Relaxed structures from a DFT study of B at the Σ19 (116)[1-10] symmetric tilt grain boundary in bcc Mo

They can include metastable forms and reference structures, such as a clean host or a free molecule. Learned potentials proposed many of the starting structures, and made any amorphous part.

A periodic cell (Mo108), relaxed in r2SCAN with the first 14 atoms held:
108
Lattice="4.4559 6.867 0 -4.4559 6.867 0 0 0 28.1963" pbc="T T T"
Mo 1.114 2.808 0.49
Mo -1.114 4.983 0.503
Mo 1.114 9.675 0.49
Mo -1.114 11.85 0.503
Mo -3.342 7.111 1.03
Mo 1.114 7.111 1.03
Mo -1.114 2.448 1.872
Mo -1.114 9.315 1.872
Mo -1.114 6.894 26.593
Mo 3.342 6.894 26.593
Mo 1.114 4.845 27.133
Mo 1.114 11.712 27.133
Mo -1.114 2.544 27.307
Mo -1.114 9.411 27.307
Mo 1.114 4.701 2.201
Mo 1.114 11.568 2.201
Mo -1.114 6.806 2.641
Mo 3.341 6.806 2.641
Mo 1.114 2.082 3.319
Mo 1.114 8.948 3.319
Mo -1.114 4.296 3.737
Mo -1.114 11.163 3.737
Mo -3.342 6.449 4.228
Mo 1.113 6.449 4.228
Mo -1.114 1.739 4.806
Mo -1.114 8.606 4.806
Mo 1.114 3.924 5.28
Mo 1.114 10.791 5.28
Mo -1.114 6.095 5.765
Mo 3.342 6.095 5.765
Mo -3.342 8.249 6.313
Mo 1.114 8.249 6.313
Mo -1.114 3.555 6.816
Mo -1.114 10.422 6.816
Mo -3.342 5.729 7.309
Mo 1.114 5.729 7.309
Mo -1.114 7.881 7.859
Mo 3.342 7.881 7.859
Mo 1.114 3.19 8.348
Mo 1.114 10.057 8.348
Mo -1.114 5.363 8.841
Mo 3.342 5.363 8.841
Mo -3.341 7.529 9.376
Mo 1.115 7.529 9.376
Mo -1.113 2.823 9.897
Mo -1.113 9.69 9.897
Mo 1.114 5.027 10.329
Mo 1.114 11.895 10.329
Mo -1.113 7.168 10.948
Mo 3.342 7.168 10.948
Mo 1.115 2.435 11.425
Mo 1.115 9.302 11.425
Mo -1.114 4.678 11.829
Mo -1.114 11.545 11.829
Mo -3.342 6.835 12.496
Mo 1.114 6.835 12.496
Mo -1.114 2.017 13.037
Mo -1.114 8.884 13.037
Mo 1.114 4.317 13.208
Mo 1.114 11.184 13.209
Mo 1.115 1.879 14.6
Mo -1.113 4.057 14.587
Mo 1.115 8.746 14.6
Mo -1.114 10.924 14.587
Mo -1.115 6.62 15.131
Mo 3.342 6.62 15.131
Mo 1.114 4.416 15.969
Mo 1.114 11.282 15.969
Mo -1.114 2.163 16.299
Mo -1.114 9.03 16.299
Mo -3.342 6.924 16.739
Mo 1.114 6.924 16.739
Mo -1.114 4.781 17.417
Mo -1.114 11.648 17.417
Mo 1.114 2.567 17.835
Mo 1.114 9.434 17.835
Mo -1.114 7.28 18.326
Mo 3.341 7.28 18.326
Mo 1.114 5.123 18.904
Mo 1.114 11.99 18.904
Mo -1.113 2.938 19.378
Mo -1.113 9.805 19.378
Mo -3.341 7.634 19.863
Mo 1.114 7.634 19.863
Mo -1.114 5.48 20.411
Mo 3.342 5.48 20.411
Mo 1.114 3.306 20.913
Mo 1.114 10.173 20.913
Mo -1.114 8 21.407
Mo 3.342 8 21.407
Mo -3.342 5.848 21.957
Mo 1.114 5.848 21.957
Mo -1.114 3.672 22.446
Mo -1.114 10.539 22.446
Mo -3.341 8.365 22.939
Mo 1.114 8.366 22.939
Mo -1.113 6.2 23.473
Mo 3.343 6.2 23.473
Mo 1.115 4.038 23.994
Mo 1.115 10.905 23.994
Mo -1.113 1.834 24.427
Mo -1.113 8.701 24.427
Mo -3.341 6.56 25.045
Mo 1.115 6.56 25.045
Mo -1.113 4.426 25.523
Mo -1.113 11.293 25.523
Mo 1.114 2.183 25.928
Mo 1.114 9.05 25.928

A slab (BMo108), relaxed in r2SCAN with the first 14 atoms held:
109
Lattice="4.4559 6.867 0 -4.4559 6.867 0 0 0 39.98" pbc="T T F"
Mo -1.113 6.954 18.646
Mo 3.343 6.954 18.646
Mo 1.115 4.88 19.193
Mo 1.115 11.747 19.193
Mo -1.113 2.616 19.312
Mo -1.113 9.483 19.312
Mo 1.115 2.745 20.704
Mo -1.113 4.949 20.741
Mo 1.115 9.612 20.704
Mo -1.113 11.816 20.741
Mo -3.341 7.062 21.288
Mo 1.115 7.062 21.288
Mo -1.113 2.389 22.086
Mo -1.113 9.256 22.086
Mo -1.146 4.203 6.495
Mo -1.088 11.07 6.495
B 1.113 6.469 6.647
Mo 1.112 8.671 6.938
Mo 1.112 1.816 6.988
Mo -1.043 6.574 7.352
Mo 3.268 6.574 7.353
Mo 1.112 4.455 7.782
Mo 1.112 11.35 7.767
Mo -1.115 2.331 8.26
Mo -1.116 9.198 8.26
Mo -3.343 7.033 8.833
Mo 1.112 7.03 8.919
Mo -1.119 4.861 9.399
Mo -1.112 11.728 9.399
Mo 1.113 2.687 9.904
Mo 1.112 9.568 9.873
Mo -1.122 7.373 10.397
Mo 3.347 7.373 10.397
Mo -3.343 5.195 10.882
Mo 1.113 5.179 10.886
Mo -1.115 3.02 11.389
Mo -1.115 9.887 11.389
Mo -3.343 7.719 11.916
Mo 1.113 7.723 11.925
Mo -1.115 5.554 12.442
Mo 3.341 5.554 12.442
Mo 1.113 10.265 12.945
Mo 1.113 3.396 12.956
Mo -1.115 8.085 13.434
Mo 3.342 8.085 13.434
Mo -3.342 5.924 13.979
Mo 1.113 5.926 13.975
Mo -1.115 3.751 14.469
Mo -1.114 10.618 14.469
Mo -3.342 8.436 14.967
Mo 1.114 8.439 14.967
Mo -1.114 6.271 15.512
Mo 3.342 6.271 15.512
Mo 1.114 4.115 16.025
Mo 1.114 10.982 16.024
Mo -1.114 1.903 16.448
Mo -1.114 8.77 16.448
Mo -3.342 6.629 17.088
Mo 1.114 6.628 17.086
Mo -1.114 4.502 17.547
Mo -1.113 11.369 17.547
Mo 1.115 2.259 17.936
Mo 1.115 9.126 17.936
Mo 1.115 4.635 22.433
Mo 1.115 11.502 22.433
Mo -1.113 6.747 22.875
Mo 3.343 6.747 22.875
Mo 1.115 2.019 23.544
Mo 1.115 8.886 23.544
Mo -1.114 4.235 23.96
Mo -1.114 11.102 23.96
Mo -3.342 6.383 24.46
Mo 1.114 6.383 24.46
Mo -1.114 8.542 25.033
Mo 3.342 8.542 25.033
Mo 1.114 3.86 25.512
Mo 1.114 10.727 25.512
Mo -1.114 6.031 26.004
Mo 3.342 6.031 26.004
Mo -3.342 8.188 26.545
Mo 1.114 8.188 26.545
Mo -1.114 3.5 27.028
Mo -1.114 10.367 27.028
Mo -3.342 5.661 27.539
Mo 1.114 5.661 27.539
Mo -1.114 7.82 28.076
Mo 3.341 7.82 28.076
Mo 1.113 3.121 28.585
Mo 1.113 9.988 28.585
Mo -1.115 5.299 29.096
Mo 3.341 5.299 29.096
Mo -3.343 7.47 29.574
Mo 1.113 7.47 29.574
Mo -1.115 2.782 30.084
Mo -1.115 9.649 30.084
Mo 1.113 4.949 30.583
Mo 1.113 11.816 30.583
Mo -1.115 7.108 31.166
Mo 3.341 7.108 31.166
Mo 1.113 2.42 31.705
Mo 1.113 9.287 31.705
Mo -1.115 4.539 32.185
Mo -1.115 11.406 32.185
Mo -3.343 6.627 32.557
Mo 1.113 6.627 32.557
Mo -1.115 2.043 32.983
Mo -1.115 8.91 32.983
Mo 1.112 4.281 33.48
Mo 1.112 11.148 33.48

A slab (BMo107), relaxed in r2SCAN with the first 14 atoms held:
108
Lattice="4.4559 6.867 0 -4.4559 6.867 0 0 0 39.98" pbc="T T F"
Mo -1.113 6.954 18.646
Mo 3.343 6.954 18.646
Mo 1.115 4.88 19.193
Mo 1.115 11.747 19.193
Mo -1.113 2.616 19.312
Mo -1.113 9.483 19.312
Mo 1.115 2.745 20.704
Mo -1.113 4.949 20.741
Mo 1.115 9.612 20.704
Mo -1.113 11.816 20.741
Mo -3.341 7.062 21.288
Mo 1.115 7.062 21.288
Mo -1.113 2.389 22.086
Mo -1.113 9.256 22.086
Mo -1.113 4.167 6.501
Mo -1.113 11.034 6.501
Mo 1.115 1.924 7
Mo 1.115 8.79 7
Mo -1.113 6.513 7.425
Mo 3.343 6.513 7.425
Mo 1.115 4.423 7.796
Mo 1.115 11.29 7.796
Mo -1.113 2.305 8.276
Mo -1.113 9.172 8.276
Mo -3.341 6.993 8.816
Mo 1.115 6.993 8.816
Mo -1.113 4.833 9.398
Mo -1.113 11.7 9.398
Mo 1.115 2.666 9.898
Mo 1.115 9.533 9.898
Mo -1.113 7.353 10.406
Mo 3.343 7.354 10.406
Mo -3.341 5.182 10.885
Mo 1.115 5.182 10.885
Mo -1.113 3.003 11.396
Mo -1.113 9.87 11.396
Mo -3.341 7.703 11.908
Mo 1.115 7.703 11.908
Mo -1.113 5.542 12.44
Mo 3.343 5.542 12.44
Mo 1.115 3.381 12.954
Mo 1.115 10.248 12.954
Mo -1.113 8.07 13.437
Mo 3.343 8.07 13.437
Mo -3.341 5.912 13.975
Mo 1.115 5.912 13.975
Mo -1.113 3.739 14.47
Mo -1.113 10.606 14.47
Mo -3.341 8.427 14.959
Mo 1.115 8.427 14.959
Mo -1.113 6.262 15.511
Mo 3.343 6.262 15.511
Mo 1.115 4.109 16.024
Mo 1.115 10.975 16.023
Mo -1.113 1.897 16.449
Mo -1.113 8.764 16.449
Mo -3.341 6.626 17.087
Mo 1.115 6.626 17.088
Mo -1.113 4.499 17.547
Mo -1.113 11.366 17.547
Mo 1.115 2.258 17.933
Mo 1.115 9.124 17.934
Mo 1.115 4.636 22.434
Mo 1.115 11.503 22.433
Mo -1.113 6.748 22.873
Mo 3.343 6.748 22.873
Mo 1.115 2.021 23.545
Mo 1.115 8.888 23.542
Mo -1.113 4.238 23.958
Mo -1.112 11.105 23.958
Mo -3.341 6.386 24.459
Mo 1.115 6.386 24.459
Mo -1.113 8.546 25.034
Mo 3.344 8.546 25.034
Mo 1.115 3.866 25.515
Mo 1.116 10.733 25.513
Mo -1.112 6.039 26.001
Mo 3.343 6.039 26.001
Mo -3.34 8.194 26.55
Mo 1.115 8.198 26.539
Mo -1.113 3.505 27.025
Mo -1.112 10.372 27.025
Mo -3.34 5.664 27.541
Mo 1.116 5.673 27.54
Mo -1.115 7.824 28.08
Mo 3.346 7.824 28.08
Mo 1.116 3.118 28.587
Mo 1.116 9.994 28.59
Mo -1.116 5.311 29.086
Mo 3.348 5.311 29.086
Mo -3.34 7.478 29.583
Mo 1.116 7.495 29.565
Mo -1.113 2.799 30.079
Mo -1.111 9.666 30.079
Mo 1.116 4.969 30.546
Mo 1.116 11.835 30.595
Mo -1.095 7.118 31.184
Mo 3.326 7.118 31.184
Mo 1.116 2.426 31.703
Mo 1.116 9.302 31.725
Mo -1.081 4.521 32.182
Mo -1.143 11.388 32.182
Mo 1.116 6.588 32.532
Mo -3.34 6.605 32.553
B 1.116 4.399 32.824
Mo -1.087 2.094 32.981
Mo -1.137 8.961 32.981
Mo 1.116 11.128 33.489

A slab (BMo108), relaxed in r2SCAN with the first 14 atoms held:
109
Lattice="4.4559 6.867 0 -4.4559 6.867 0 0 0 39.98" pbc="T T F"
Mo -1.113 6.954 18.646
Mo 3.343 6.954 18.646
Mo 1.115 4.88 19.193
Mo 1.115 11.747 19.193
Mo -1.113 2.616 19.312
Mo -1.113 9.483 19.312
Mo 1.115 2.745 20.704
Mo -1.113 4.949 20.741
Mo 1.115 9.612 20.704
Mo -1.113 11.816 20.741
Mo -3.341 7.062 21.288
Mo 1.115 7.062 21.288
Mo -1.113 2.389 22.086
Mo -1.113 9.256 22.086
Mo -1.114 4.171 6.501
Mo -1.114 11.038 6.501
Mo 1.114 1.926 6.999
Mo 1.114 8.793 6.999
Mo -1.114 6.516 7.424
Mo 3.342 6.516 7.424
Mo 1.114 4.427 7.796
Mo 1.114 11.294 7.796
Mo -1.114 2.308 8.276
Mo -1.114 9.175 8.276
Mo -3.342 6.996 8.816
Mo 1.114 6.996 8.816
Mo -1.114 4.836 9.397
Mo -1.114 11.703 9.397
Mo 1.114 2.669 9.897
Mo 1.114 9.536 9.897
Mo -1.114 7.356 10.406
Mo 3.342 7.356 10.406
Mo -3.342 5.185 10.884
Mo 1.114 5.184 10.884
Mo -1.114 3.006 11.396
Mo -1.114 9.873 11.396
Mo -3.342 7.705 11.908
Mo 1.114 7.705 11.907
Mo -1.114 5.544 12.44
Mo 3.342 5.544 12.44
Mo 1.114 3.383 12.954
Mo 1.114 10.25 12.954
Mo -1.114 8.072 13.436
Mo 3.342 8.072 13.436
Mo -3.341 5.914 13.975
Mo 1.114 5.914 13.975
Mo -1.113 3.741 14.47
Mo -1.113 10.608 14.47
Mo -3.341 8.428 14.959
Mo 1.114 8.428 14.959
Mo -1.113 6.263 15.511
Mo 3.343 6.263 15.511
Mo 1.115 4.11 16.023
Mo 1.115 10.977 16.023
Mo -1.113 1.899 16.448
Mo -1.113 8.766 16.448
Mo -3.341 6.626 17.087
Mo 1.115 6.626 17.087
Mo -1.113 4.5 17.548
Mo -1.113 11.367 17.548
Mo 1.115 2.258 17.933
Mo 1.115 9.125 17.933
Mo 1.115 4.638 22.43
Mo 1.115 11.505 22.432
Mo -1.114 6.749 22.877
Mo 3.344 6.749 22.877
Mo 1.115 2.024 23.544
Mo 1.115 8.889 23.54
Mo -1.114 4.236 23.962
Mo -1.112 11.103 23.962
Mo -3.341 6.387 24.46
Mo 1.114 6.386 24.462
Mo -1.116 8.546 25.035
Mo 3.344 8.546 25.035
Mo 1.114 3.866 25.503
Mo 1.114 10.732 25.512
Mo -1.113 6.036 26.007
Mo 3.341 6.036 26.007
Mo -3.342 8.196 26.542
Mo 1.114 8.196 26.533
Mo -1.116 3.509 27.034
Mo -1.112 10.376 27.034
Mo -3.342 5.672 27.539
Mo 1.114 5.673 27.548
Mo -1.111 7.824 28.081
Mo 3.339 7.824 28.081
Mo 1.114 3.138 28.561
Mo 1.114 9.999 28.585
Mo -1.117 5.3 29.106
Mo 3.344 5.3 29.106
Mo -3.342 7.451 29.584
Mo 1.114 7.464 29.56
Mo -1.142 2.786 30.091
Mo -1.086 9.653 30.091
Mo 1.114 4.994 30.611
Mo 1.114 11.821 30.596
Mo -1.12 7.111 31.184
Mo 3.348 7.111 31.184
Mo 1.113 2.454 31.549
Mo 1.114 9.278 31.694
Mo -1.127 4.528 32.187
Mo -1.102 11.395 32.187
Mo 1.113 6.712 32.552
Mo -3.342 6.751 32.645
Mo -0.986 2.07 33.074
Mo -1.242 8.937 33.074
Mo 1.113 4.102 33.501
Mo 1.113 11.022 33.481
B 1.113 1.857 33.752

A slab (Mo108), relaxed in r2SCAN with the first 14 atoms held:
108
Lattice="4.4559 6.867 0 -4.4559 6.867 0 0 0 39.98" pbc="T T F"
Mo -1.113 6.954 18.646
Mo 3.343 6.954 18.646
Mo 1.115 4.88 19.193
Mo 1.115 11.747 19.193
Mo -1.113 2.616 19.312
Mo -1.113 9.483 19.312
Mo 1.115 2.745 20.704
Mo -1.113 4.949 20.741
Mo 1.115 9.612 20.704
Mo -1.113 11.816 20.741
Mo -3.341 7.062 21.288
Mo 1.115 7.062 21.288
Mo -1.113 2.389 22.086
Mo -1.113 9.256 22.086
Mo -1.113 4.171 6.499
Mo -1.113 11.038 6.499
Mo 1.115 1.93 6.998
Mo 1.115 8.796 6.998
Mo -1.113 6.518 7.422
Mo 3.343 6.518 7.422
Mo 1.115 4.427 7.795
Mo 1.115 11.294 7.794
Mo -1.113 2.309 8.274
Mo -1.113 9.176 8.274
Mo -3.341 6.996 8.814
Mo 1.115 6.996 8.814
Mo -1.113 4.837 9.396
Mo -1.113 11.704 9.396
Mo 1.115 2.67 9.896
Mo 1.115 9.536 9.896
Mo -1.113 7.357 10.405
Mo 3.343 7.357 10.405
Mo -3.341 5.185 10.883
Mo 1.115 5.186 10.883
Mo -1.113 3.007 11.395
Mo -1.113 9.874 11.395
Mo -3.341 7.706 11.906
Mo 1.115 7.706 11.906
Mo -1.113 5.545 12.439
Mo 3.343 5.545 12.439
Mo 1.115 3.384 12.953
Mo 1.115 10.251 12.953
Mo -1.113 8.073 13.435
Mo 3.343 8.072 13.435
Mo -3.341 5.915 13.974
Mo 1.115 5.915 13.974
Mo -1.113 3.741 14.469
Mo -1.113 10.608 14.469
Mo -3.341 8.429 14.958
Mo 1.115 8.429 14.958
Mo -1.113 6.264 15.51
Mo 3.343 6.264 15.51
Mo 1.115 4.11 16.023
Mo 1.115 10.977 16.023
Mo -1.113 1.899 16.448
Mo -1.113 8.766 16.448
Mo -3.341 6.627 17.087
Mo 1.115 6.626 17.087
Mo -1.113 4.5 17.547
Mo -1.113 11.367 17.547
Mo 1.115 2.258 17.933
Mo 1.115 9.125 17.933
Mo 1.115 4.637 22.433
Mo 1.115 11.504 22.433
Mo -1.113 6.749 22.876
Mo 3.343 6.749 22.876
Mo 1.115 2.022 23.544
Mo 1.115 8.889 23.544
Mo -1.113 4.238 23.96
Mo -1.113 11.105 23.96
Mo -3.341 6.388 24.46
Mo 1.115 6.388 24.46
Mo -1.113 8.547 25.034
Mo 3.343 8.547 25.034
Mo 1.115 3.866 25.513
Mo 1.115 10.733 25.513
Mo -1.113 6.037 26.004
Mo 3.343 6.037 26.004
Mo -3.341 8.196 26.546
Mo 1.115 8.196 26.546
Mo -1.113 3.508 27.029
Mo -1.113 10.375 27.029
Mo -3.341 5.67 27.54
Mo 1.115 5.67 27.54
Mo -1.113 7.83 28.077
Mo 3.343 7.83 28.077
Mo 1.115 3.131 28.586
Mo 1.115 9.998 28.586
Mo -1.113 5.31 29.097
Mo 3.343 5.31 29.097
Mo -3.341 7.481 29.575
Mo 1.115 7.481 29.575
Mo -1.113 2.793 30.085
Mo -1.113 9.66 30.085
Mo 1.115 4.961 30.585
Mo 1.115 11.828 30.585
Mo -1.113 7.12 31.167
Mo 3.343 7.12 31.167
Mo 1.115 2.433 31.707
Mo 1.115 9.3 31.707
Mo -1.113 4.553 32.186
Mo -1.113 11.42 32.186
Mo -3.341 6.641 32.558
Mo 1.115 6.641 32.558
Mo -1.113 2.058 32.984
Mo -1.113 8.925 32.984
Mo 1.115 4.296 33.481
Mo 1.115 11.163 33.481
